Relaxed surfaces of ScGaB2O6 (R-3)

Miller indices refer to the conventional cell with roughly a = 4.7 Å, c = 14.8 Å. A slab's termination, or an adsorbate's site, needn't be the most stable one. Unless it was free, the lattice is the bulk crystal's, which may come from another functional.

A (10-14) slab (8 B, 4 Ga, 24 O and 4 Sc atoms), relaxed in r2SCAN:
40
Lattice="4.6587 0 0 0 7.3008 0 0 0 24.8141" pbc="T T F"
O 3.978 6.586 7.515
O 0.876 2.936 7.582
B 4.648 0.248 8.169
O 1.386 0.293 8.197
O 3.357 3.75 8.217
B 0.092 3.754 8.312
Sc 2.438 5.681 8.369
Ga 2.279 2.07 8.459
O 3.936 1.158 8.987
O 0.681 4.691 9.182
O 1.697 2.29 10.282
O 3.081 5.945 10.303
Sc 4.616 1.316 11.004
B 2.346 3.237 11.047
O 3.72 3.255 11.044
Ga 0.036 4.982 11.014
O 0.959 6.748 11.031
B 2.329 6.77 11.121
O 1.624 4.1 11.828
O 2.966 0.373 11.933
O 4.022 5.311 12.881
O 0.705 1.583 12.986
B 0 6.214 13.693
Ga 2.293 0.701 13.8
O 3.268 2.428 13.77
B 4.643 2.446 13.767
Sc 2.372 4.367 13.81
O 1.37 6.236 13.783
O 0.632 3.393 14.533
O 3.907 7.039 14.511
O 1.649 0.992 15.632
O 3.052 4.525 15.827
Sc 4.55 0.003 16.445
Ga 0.05 3.613 16.356
B 2.238 1.929 16.502
O 3.631 1.933 16.597
O 0.943 5.39 16.617
B 2.34 5.435 16.645
O 1.454 2.747 17.233
O 3.01 6.398 17.299
